Relaxed structures from a DFT study of RuHCl(CO)3 adsorbed on Ru(0001)

They can include metastable forms and reference structures, such as a clean host or a free molecule. Learned potentials proposed many of the starting structures, and made any amorphous part.

A slab (C3ClHO3Ru65), relaxed in rev-vdW-DF2 with the first 32 atoms held:
73
Lattice="10.8425 0 0 -5.4212 9.3898 0 0 0 25" pbc="T T F"
Ru 0 1.565 6
Ru 2.711 1.565 6
Ru 5.421 1.565 6
Ru 8.132 1.565 6
Ru -1.355 3.912 6
Ru 1.355 3.912 6
Ru 4.066 3.912 6
Ru 6.777 3.912 6
Ru -2.711 6.26 6
Ru 0 6.26 6
Ru 2.711 6.26 6
Ru 5.421 6.26 6
Ru -4.066 8.607 6
Ru -1.355 8.607 6
Ru 1.355 8.607 6
Ru 4.066 8.607 6
Ru 1.355 0.783 8.138
Ru 4.066 0.783 8.138
Ru 6.777 0.783 8.138
Ru 9.487 0.783 8.138
Ru 0 3.13 8.138
Ru 2.711 3.13 8.138
Ru 5.421 3.13 8.138
Ru 8.132 3.13 8.138
Ru -1.355 5.477 8.138
Ru 1.355 5.477 8.138
Ru 4.066 5.477 8.138
Ru 6.777 5.477 8.138
Ru -2.711 7.825 8.138
Ru 0 7.825 8.138
Ru 2.711 7.825 8.138
Ru 5.421 7.825 8.138
Ru 1.345 8.592 10.214
Ru 0.008 1.564 10.268
Ru 2.713 1.556 10.283
Ru 5.422 1.561 10.253
Ru 8.148 1.576 10.254
Ru -1.347 3.914 10.278
Ru 1.37 3.91 10.284
Ru 4.075 3.916 10.288
Ru 6.775 3.91 10.281
Ru 2.725 6.235 10.255
Ru -2.707 6.255 10.272
Ru 0.002 6.257 10.282
Ru 5.42 6.259 10.282
Ru -4.055 8.608 10.273
Ru -1.353 8.599 10.278
Ru 4.08 8.611 10.253
Ru 1.372 0.787 12.326
Ru 4.033 0.775 12.323
Ru 6.79 0.787 12.31
Ru 0.018 3.145 12.333
Ru 2.697 3.106 12.334
Ru 8.149 3.164 12.318
Ru -1.359 5.469 12.334
Ru 6.772 5.485 12.338
Ru -2.729 7.812 12.333
Ru 5.45 7.828 12.328
Ru 2.696 7.86 12.304
Ru 9.488 0.769 12.373
Ru 5.404 3.121 12.375
Ru 1.316 5.444 12.4
Ru 4.068 5.495 12.434
Ru -0.019 7.832 12.381
C 2.716 6.364 13.738
C 6.223 1.14 14.249
H 0.09 7.923 14.266
Ru 1.556 8.775 14.576
O 5.7 2.164 14.652
Cl 9.278 0.373 14.753
O 2.481 6.63 14.92
C 0.973 8.864 16.407
O 0.553 8.966 17.472

A slab (C3ClHO3Ru65), relaxed in rev-vdW-DF2 with the first 32 atoms held:
73
Lattice="10.8425 0 0 -5.4212 9.3898 0 0 0 25" pbc="T T F"
Ru 0 1.565 6
Ru 2.711 1.565 6
Ru 5.421 1.565 6
Ru 8.132 1.565 6
Ru -1.355 3.912 6
Ru 1.355 3.912 6
Ru 4.066 3.912 6
Ru 6.777 3.912 6
Ru -2.711 6.26 6
Ru 0 6.26 6
Ru 2.711 6.26 6
Ru 5.421 6.26 6
Ru -4.066 8.607 6
Ru -1.355 8.607 6
Ru 1.355 8.607 6
Ru 4.066 8.607 6
Ru 1.355 0.783 8.138
Ru 4.066 0.783 8.138
Ru 6.777 0.783 8.138
Ru 9.487 0.783 8.138
Ru 0 3.13 8.138
Ru 2.711 3.13 8.138
Ru 5.421 3.13 8.138
Ru 8.132 3.13 8.138
Ru -1.355 5.477 8.138
Ru 1.355 5.477 8.138
Ru 4.066 5.477 8.138
Ru 6.777 5.477 8.138
Ru -2.711 7.825 8.138
Ru 0 7.825 8.138
Ru 2.711 7.825 8.138
Ru 5.421 7.825 8.138
Ru 4.052 3.918 10.246
Ru 0.006 1.563 10.28
Ru 2.722 1.559 10.276
Ru 5.424 1.559 10.257
Ru 8.138 1.553 10.27
Ru -1.336 3.913 10.254
Ru 1.362 3.902 10.274
Ru 6.787 3.906 10.26
Ru -2.695 6.257 10.272
Ru 0.009 6.257 10.28
Ru 2.718 6.251 10.282
Ru 5.43 6.259 10.273
Ru -4.056 8.599 10.262
Ru -1.344 8.609 10.271
Ru 1.362 8.607 10.266
Ru 4.078 8.599 10.27
Ru 1.382 0.777 12.323
Ru 4.07 0.768 12.336
Ru 0.028 3.145 12.329
Ru 2.686 3.105 12.325
Ru 5.411 3.105 12.311
Ru -1.325 5.49 12.324
Ru 1.339 5.466 12.332
Ru 4.079 5.465 12.346
Ru 6.773 5.497 12.334
Ru -2.698 7.833 12.328
Ru 0.009 7.819 12.334
Ru 2.704 7.79 12.316
Ru 5.448 7.843 12.319
Ru 9.524 0.744 12.362
Ru 6.8 0.759 12.429
Ru 8.147 3.17 12.361
C 7.901 1.014 14.149
H 8.077 3.579 14.064
Cl 5.416 4.883 14.364
O 8.972 0.531 14.528
Ru 6.714 2.473 14.677
C 5.361 1.459 15.537
O 4.575 0.815 16.083
C 7.523 2.924 16.34
O 8.047 3.155 17.34

A slab (C3ClHO3Ru65), relaxed in rev-vdW-DF2 with the first 32 atoms held:
73
Lattice="10.8425 0 0 -5.4212 9.3898 0 0 0 25" pbc="T T F"
Ru 0 1.565 6
Ru 2.711 1.565 6
Ru 5.421 1.565 6
Ru 8.132 1.565 6
Ru -1.355 3.912 6
Ru 1.355 3.912 6
Ru 4.066 3.912 6
Ru 6.777 3.912 6
Ru -2.711 6.26 6
Ru 0 6.26 6
Ru 2.711 6.26 6
Ru 5.421 6.26 6
Ru -4.066 8.607 6
Ru -1.355 8.607 6
Ru 1.355 8.607 6
Ru 4.066 8.607 6
Ru 1.355 0.783 8.138
Ru 4.066 0.783 8.138
Ru 6.777 0.783 8.138
Ru 9.487 0.783 8.138
Ru 0 3.13 8.138
Ru 2.711 3.13 8.138
Ru 5.421 3.13 8.138
Ru 8.132 3.13 8.138
Ru -1.355 5.477 8.138
Ru 1.355 5.477 8.138
Ru 4.066 5.477 8.138
Ru 6.777 5.477 8.138
Ru -2.711 7.825 8.138
Ru 0 7.825 8.138
Ru 2.711 7.825 8.138
Ru 5.421 7.825 8.138
Ru 2.722 1.544 10.25
Ru 1.344 3.908 10.239
Ru 4.081 3.919 10.248
Ru 0.002 1.56 10.281
Ru 5.421 1.565 10.273
Ru 8.14 1.567 10.271
Ru -1.358 3.905 10.285
Ru 6.792 3.912 10.271
Ru -2.717 6.25 10.279
Ru 0.008 6.248 10.268
Ru 2.72 6.262 10.259
Ru 5.422 6.255 10.275
Ru -4.051 8.604 10.285
Ru -1.352 8.602 10.256
Ru 1.361 8.6 10.276
Ru 4.069 8.603 10.274
Ru 6.771 0.787 12.331
Ru 9.481 0.765 12.331
Ru 2.718 3.138 12.304
Ru 5.453 3.133 12.321
Ru 8.111 3.107 12.334
Ru 6.775 5.473 12.323
Ru -2.725 7.811 12.323
Ru 2.696 7.845 12.326
Ru 5.437 7.835 12.328
Ru 0.005 7.866 12.314
Ru 1.318 0.736 12.391
Ru 4.083 0.765 12.415
Ru -0.018 3.086 12.382
Ru -1.384 5.506 12.363
Ru 1.353 5.472 12.387
Ru 4.047 5.454 12.378
C 2.787 1.624 13.726
C 0.251 5.218 14.149
H 0.195 2.827 14.285
O -0.823 5.709 14.503
Ru 1.528 3.853 14.58
Cl 3.738 5.056 14.747
O 2.553 1.831 14.924
C 1.026 3.979 16.432
O 0.674 4.081 17.522

A slab (C3ClHO3Ru65), relaxed in rev-vdW-DF2 with the first 32 atoms held:
73
Lattice="10.8425 0 0 -5.4212 9.3898 0 0 0 25" pbc="T T F"
Ru 0 1.565 6
Ru 2.711 1.565 6
Ru 5.421 1.565 6
Ru 8.132 1.565 6
Ru -1.355 3.912 6
Ru 1.355 3.912 6
Ru 4.066 3.912 6
Ru 6.777 3.912 6
Ru -2.711 6.26 6
Ru 0 6.26 6
Ru 2.711 6.26 6
Ru 5.421 6.26 6
Ru -4.066 8.607 6
Ru -1.355 8.607 6
Ru 1.355 8.607 6
Ru 4.066 8.607 6
Ru 1.355 0.783 8.138
Ru 4.066 0.783 8.138
Ru 6.777 0.783 8.138
Ru 9.487 0.783 8.138
Ru 0 3.13 8.138
Ru 2.711 3.13 8.138
Ru 5.421 3.13 8.138
Ru 8.132 3.13 8.138
Ru -1.355 5.477 8.138
Ru 1.355 5.477 8.138
Ru 4.066 5.477 8.138
Ru 6.777 5.477 8.138
Ru -2.711 7.825 8.138
Ru 0 7.825 8.138
Ru 2.711 7.825 8.138
Ru 5.421 7.825 8.138
Ru -1.357 3.903 10.243
Ru 0.006 6.227 10.233
Ru 1.376 8.607 10.216
Ru 0.009 1.557 10.288
Ru 2.712 1.564 10.261
Ru 5.429 1.563 10.275
Ru 8.146 1.562 10.258
Ru 1.361 3.907 10.284
Ru 4.072 3.912 10.28
Ru 6.784 3.913 10.269
Ru -2.699 6.255 10.279
Ru 2.717 6.266 10.284
Ru 5.428 6.258 10.264
Ru -4.066 8.613 10.272
Ru -1.354 8.609 10.262
Ru 4.067 8.602 10.279
Ru 1.353 0.791 12.331
Ru 9.5 0.803 12.331
Ru 0.002 3.13 12.333
Ru 2.69 3.138 12.324
Ru 8.172 3.159 12.314
Ru 1.385 5.434 12.334
Ru 4.071 5.481 12.324
Ru 6.774 5.497 12.33
Ru -0.019 7.838 12.299
Ru 5.431 7.822 12.327
Ru 4.035 0.744 12.397
Ru 6.775 0.809 12.383
Ru 5.432 3.174 12.361
Ru -1.344 5.489 12.422
Ru -2.751 7.823 12.351
Ru 2.698 7.831 12.379
C -0.98 6.834 13.85
C 5.967 1.585 14.142
H 3.92 0.319 14.289
O 5.831 2.759 14.502
Ru 0.093 9.171 14.608
Cl 2.259 7.94 14.751
O -0.968 7.154 15.028
C 5.355 0.341 16.436
O 5.244 0.735 17.511

A slab (C3ClHO3Ru65), relaxed in rev-vdW-DF2 with the first 32 atoms held:
73
Lattice="10.8425 0 0 -5.4212 9.3898 0 0 0 25" pbc="T T F"
Ru 0 1.565 6
Ru 2.711 1.565 6
Ru 5.421 1.565 6
Ru 8.132 1.565 6
Ru -1.355 3.912 6
Ru 1.355 3.912 6
Ru 4.066 3.912 6
Ru 6.777 3.912 6
Ru -2.711 6.26 6
Ru 0 6.26 6
Ru 2.711 6.26 6
Ru 5.421 6.26 6
Ru -4.066 8.607 6
Ru -1.355 8.607 6
Ru 1.355 8.607 6
Ru 4.066 8.607 6
Ru 1.355 0.783 8.138
Ru 4.066 0.783 8.138
Ru 6.777 0.783 8.138
Ru 9.487 0.783 8.138
Ru 0 3.13 8.138
Ru 2.711 3.13 8.138
Ru 5.421 3.13 8.138
Ru 8.132 3.13 8.138
Ru -1.355 5.477 8.138
Ru 1.355 5.477 8.138
Ru 4.066 5.477 8.138
Ru 6.777 5.477 8.138
Ru -2.711 7.825 8.138
Ru 0 7.825 8.138
Ru 2.711 7.825 8.138
Ru 5.421 7.825 8.138
Ru 8.134 1.547 10.241
Ru -1.349 3.917 10.248
Ru 6.772 3.911 10.25
Ru 0.006 1.565 10.267
Ru 2.719 1.568 10.273
Ru 5.433 1.558 10.275
Ru 1.37 3.914 10.255
Ru 4.074 3.91 10.28
Ru -2.706 6.26 10.279
Ru 0.009 6.254 10.269
Ru 2.721 6.257 10.282
Ru 5.43 6.258 10.298
Ru -4.055 8.604 10.27
Ru -1.357 8.605 10.268
Ru 1.366 8.606 10.271
Ru 4.069 8.597 10.268
Ru 1.374 0.773 12.343
Ru 4.076 0.783 12.329
Ru 6.767 0.768 12.327
Ru 2.733 3.141 12.325
Ru 5.391 3.11 12.325
Ru 8.131 3.146 12.331
Ru -1.318 5.518 12.321
Ru 1.373 5.491 12.33
Ru 4.052 5.463 12.334
Ru -2.667 7.832 12.329
Ru 0.002 7.827 12.324
Ru 2.681 7.805 12.335
Ru 5.414 7.84 12.342
Ru 9.479 0.798 12.363
Ru 0.006 3.162 12.367
Ru 6.774 5.459 12.366
H 0.062 3.203 14.111
C 8.019 3.958 14.195
Cl 0.034 0.006 14.299
O 7.349 4.896 14.601
Ru 9.268 2.549 14.713
C 7.945 1.584 15.65
O 7.152 0.985 16.237
C -0.858 3.193 16.345
O -0.46 3.655 17.324
